Relaxed structures from a DFT study of gaseous Hf(CH2tBu)Cl3; name: trichloro(neopentyl)hafnium

They can include metastable forms and fragments. An ion may have rearranged or come apart. Learned potentials proposed many of the starting structures.

The neutral form of Hf(CH2tBu)Cl3 (5 C, 3 Cl, 11 H and 1 Hf atoms, singlet), relaxed in ωB97X-D3(BJ):
20
pbc="F F F"
Hf 1.772 1.586 -1.06
C -0.507 -1.712 1.081
C -0.393 -0.389 0.307
C -1.393 0.621 0.889
C -0.723 -0.641 -1.174
C 1.042 0.172 0.428
H -0.251 -1.567 2.143
H -1.532 -2.115 1.03
H 0.178 -2.471 0.668
H -1.347 1.588 0.364
H -1.188 0.804 1.957
H -2.425 0.241 0.805
H -0.717 0.298 -1.76
H -1.731 -1.072 -1.29
H -0.003 -1.337 -1.634
H 1.23 0.565 1.445
H 1.78 -0.649 0.291
Cl 2.402 0.34 -2.929
Cl 0.166 3.215 -1.522
Cl 3.641 2.522 -0.039

The cation of Hf(CH2tBu)Cl3 (5 C, 3 Cl, 11 H and 1 Hf atoms, charge +1, doublet), relaxed in ωB97X-D3(BJ):
20
pbc="F F F"
Hf 1.112 1.585 -0.971
C -0.681 -1.676 1.101
C -0.216 -0.431 0.279
C -0.927 0.814 0.857
C -0.583 -0.677 -1.202
C 1.277 -0.393 0.502
H -0.437 -1.556 2.166
H -1.773 -1.77 0.995
H -0.207 -2.593 0.723
H -0.768 1.79 0.343
H -0.651 0.974 1.909
H -2.016 0.685 0.786
H -0.412 0.155 -1.926
H -1.666 -0.841 -1.292
H -0.053 -1.552 -1.604
H 1.665 -0.015 1.457
H 1.916 -1.104 -0.036
Cl 2.643 0.769 -2.457
Cl -0.376 2.874 -2.159
Cl 2.151 2.96 0.528

The anion of Hf(CH2tBu)Cl3 (5 C, 3 Cl, 11 H and 1 Hf atoms, charge -1, doublet), relaxed in ωB97X-D3(BJ):
20
pbc="F F F"
Hf 0.832 1.888 1.696
C -1.38 0.376 -0.713
C -0.191 -0.508 -0.299
C 1.007 -0.197 -1.211
C -0.584 -1.986 -0.485
C 0.183 -0.217 1.168
H -1.12 1.446 -0.644
H -1.692 0.17 -1.753
H -2.245 0.204 -0.051
H 0.782 -0.432 -2.267
H 1.893 -0.779 -0.907
H 1.28 0.871 -1.155
H 0.252 -2.647 -0.202
H -1.445 -2.241 0.157
H -0.859 -2.21 -1.532
H -0.679 -0.469 1.818
H 1.006 -0.895 1.473
Cl 3.199 1.33 1.819
Cl -1.253 2.45 2.818
Cl 1.011 3.848 0.269

The neutral form of Hf(CH2tBu)Cl2 (5 C, 2 Cl, 11 H and 1 Hf atoms, doublet), relaxed in ωB97X-D3(BJ):
19
pbc="F F F"
Hf -0.914 0.379 2.577
C 0.649 1.351 -0.514
C 0.199 -0.117 -0.445
C -1.248 -0.232 -0.952
C 1.115 -0.969 -1.338
C 0.267 -0.603 1.016
H -0.011 2.006 0.081
H 0.63 1.725 -1.551
H 1.677 1.466 -0.132
H -1.936 0.4 -0.363
H -1.606 -1.273 -0.89
H -1.329 0.091 -2.002
H 2.162 -0.905 -1
H 1.075 -0.633 -2.388
H 0.815 -2.03 -1.309
H -0.02 -1.675 1.085
H 1.313 -0.563 1.391
Cl -2.337 2.182 2.067
Cl -0.503 -0.599 4.666

The cation of Hf(CH2tBu)Cl2 (5 C, 2 Cl, 11 H and 1 Hf atoms, charge +1, singlet), relaxed in ωB97X-D3(BJ):
19
pbc="F F F"
Hf 1.797 -0.02 0.987
C -0.706 0.892 0.988
C -0.35 -0.064 -0.185
C -1.651 -0.465 -0.906
C 0.537 0.732 -1.188
C 0.352 -1.388 0.321
H -1.32 1.723 0.614
H -1.243 0.377 1.798
H 0.142 1.448 1.484
H -2.185 0.426 -1.272
H -2.309 -1.015 -0.218
H -1.424 -1.118 -1.76
H 1.403 1.327 -0.771
H 0.953 0.097 -1.983
H -0.059 1.536 -1.642
H 0.593 -2.049 -0.524
H -0.283 -1.909 1.051
Cl 1.965 -0.097 3.269
Cl 3.787 -0.436 -0.065

The anion of Hf(CH2tBu)Cl2 (5 C, 2 Cl, 11 H and 1 Hf atoms, charge -1, singlet), relaxed in ωB97X-D3(BJ):
19
pbc="F F F"
Hf -0.943 0.414 2.68
C 0.648 1.358 -0.578
C 0.184 -0.101 -0.445
C -1.246 -0.223 -0.997
C 1.115 -0.996 -1.285
C 0.208 -0.522 1.035
H -0.015 2.037 -0.019
H 0.657 1.678 -1.636
H 1.666 1.484 -0.172
H -1.94 0.433 -0.446
H -1.619 -1.256 -0.896
H -1.285 0.056 -2.066
H 2.154 -0.928 -0.919
H 1.108 -0.704 -2.352
H 0.805 -2.052 -1.217
H -0.099 -1.588 1.138
H 1.246 -0.459 1.437
Cl -2.394 2.249 2.149
Cl -0.249 -0.879 4.59
